Relaxed structures: Fm-3m KBr(100) on P212121 BaSiO3(001)

7 cells of KBr(100) on 6 of BaSiO3(001), with [013] along [210]; the film is strained by +3.5% and −1.5% in the plane and +0.1% along its normal. The learned potential PET-MAD placed the film on the substrate, for up to three pairs of terminations. DFT then relaxed up to 6 Å on each side of the interface, with the rest of the substrate held and the rest of the film rigid, and the same atoms of each slab alone.

The strained slab of Fm-3m KBr(100) alone (42 Br and 42 K atoms), relaxed in r2SCAN+rVV10:
84
Lattice="9.1388 5.5765 0 -9.1388 11.153 0 0 0 30.24" pbc="T T F"
Br 1.541 2.171 6.941
Br -2.378 4.564 6.933
Br 4.15 6.16 6.938
Br 0.231 8.544 6.936
Br -3.687 10.937 6.939
Br 2.843 12.531 6.944
Br -1.069 14.922 6.937
K 4.806 2.971 6.972
K 0.886 5.354 6.965
K 7.416 6.952 6.967
K -3.028 7.748 6.97
K 3.495 9.342 6.967
K -6.945 10.133 6.964
K -0.42 11.73 6.97
K 1.54 2.165 10.204
Br 4.807 2.966 10.222
K -2.371 4.556 10.198
Br 0.889 5.352 10.216
K 4.16 6.149 10.203
Br 7.413 6.947 10.219
Br -3.024 7.747 10.22
K 0.249 8.537 10.208
Br 3.505 9.336 10.221
Br -6.962 10.13 10.218
K -3.69 10.93 10.203
Br -0.419 11.725 10.219
K 2.853 12.522 10.21
K -1.053 14.917 10.205
Br 1.545 2.165 13.483
K 4.809 2.962 13.483
Br -2.372 4.555 13.483
K 0.892 5.352 13.483
Br 4.156 6.149 13.483
K 7.42 6.945 13.483
K -3.025 7.742 13.483
Br 0.239 8.539 13.483
K 3.503 9.335 13.483
K -6.941 10.132 13.483
Br -3.678 10.928 13.483
K -0.414 11.725 13.483
Br 2.85 12.522 13.483
Br -1.066 14.912 13.483
K 1.545 2.165 16.757
Br 4.809 2.962 16.757
K -2.372 4.555 16.757
Br 0.892 5.352 16.757
K 4.156 6.149 16.757
Br 7.42 6.945 16.757
Br -3.025 7.742 16.757
K 0.239 8.539 16.757
Br 3.503 9.335 16.757
Br -6.941 10.132 16.757
K -3.678 10.928 16.757
Br -0.414 11.725 16.757
K 2.85 12.522 16.757
K -1.066 14.912 16.757
Br 1.537 2.164 20.027
K 4.82 2.97 20.038
Br -2.379 4.554 20.027
K 0.904 5.36 20.038
Br 4.149 6.148 20.027
K 7.431 6.953 20.038
K -3.013 7.75 20.038
Br 0.232 8.537 20.027
K 3.515 9.343 20.038
K -6.93 10.14 20.038
Br -3.685 10.928 20.027
K -0.402 11.733 20.038
Br 2.843 12.521 20.027
Br -1.074 14.911 20.027
K 1.545 2.165 23.288
Br 4.808 2.96 23.307
K -2.371 4.555 23.288
Br 0.891 5.35 23.307
K 4.156 6.148 23.288
Br 7.419 6.944 23.307
Br -3.025 7.74 23.307
K 0.24 8.538 23.288
Br 3.502 9.334 23.307
Br -6.942 10.13 23.307
K -3.677 10.928 23.288
Br -0.414 11.723 23.307
K 2.851 12.521 23.288
K -1.066 14.911 23.288
